Relaxed structures: Hf2Ti3Rh

Superlattices of Hf2Ti3Rh and Hf2Zr3Rh were built with (0001) interfaces. Each has n planes of Ti and then n of Zr, and n was varied. Indices refer to the conventional cell of the ordered crystal (R-3m). Each stands free: its atoms and lattice relaxed, so the two kinds of layer share one in-plane lattice. The two pure crystals are given unstrained, in the same structure.

Hf4Zr3Ti3Rh2 (R-3m), 1 + 1 superlattice, relaxed in r2SCAN (VASP):
{"group": "R-3m", "cell": {"a": 5.73, "c": 24.712}, "sites": [["Hf", "6c", 0, 0, 0.0649], ["Hf", "6c", 0, 0, 0.4415], ["Rh", "6c", 0, 0, 0.2449], ["Ti", "9d", 0, 0.5, 0.5], ["Zr", "9e", 0, 0.5, 0]]}

Hf4Zr3Ti3Rh2 (R-3m), 1 + 1 superlattice, relaxed in PBEsol (VASP):
{"group": "R-3m", "cell": {"a": 5.653, "c": 24.609}, "sites": [["Hf", "6c", 0, 0, 0.0653], ["Hf", "6c", 0, 0, 0.4413], ["Rh", "6c", 0, 0, 0.2446], ["Ti", "9d", 0, 0.5, 0.5], ["Zr", "9e", 0, 0.5, 0]]}

Hf4Zr3Ti3Rh2 (R-3m), 2 + 2 superlattice, relaxed in r2SCAN (VASP):
{"group": "R-3m", "cell": {"a": 5.745, "c": 49.276}, "sites": [["Hf", "6c", 0, 0, 0.0907], ["Hf", "6c", 0, 0, 0.1553], ["Hf", "6c", 0, 0, 0.3436], ["Hf", "6c", 0, 0, 0.4024], ["Rh", "3a", 0, 0, 0], ["Rh", "3b", 0, 0, 0.5], ["Rh", "6c", 0, 0, 0.254], ["Ti", "18h", 0, 0.5, 0.3733], ["Zr", "18h", 0.0006, 0.5003, 0.8768]]}

Hf4Zr3Ti3Rh2 (R-3m), 2 + 2 superlattice, relaxed in PBEsol (VASP):
{"group": "R-3m", "cell": {"a": 5.666, "c": 49.033}, "sites": [["Hf", "6c", 0, 0, 0.0975], ["Hf", "6c", 0, 0, 0.1565], ["Hf", "6c", 0, 0, 0.3445], ["Hf", "6c", 0, 0, 0.4095], ["Rh", "3a", 0, 0, 0], ["Rh", "3b", 0, 0, 0.5], ["Rh", "6c", 0, 0, 0.2458], ["Ti", "18h", 0.0003, 0.5002, 0.1268], ["Zr", "18h", 0.0006, 0.5003, 0.3768]]}

Hf2Zr3Rh (R-3m), relaxed in PBEsol (VASP):
{"group": "R-3m", "cell": {"a": 5.892, "c": 12.343}, "sites": [["Hf", "6c", 0, 0, 0.3784], ["Rh", "3a", 0, 0, 0], ["Zr", "9d", 0, 0.5, 0.5]]}
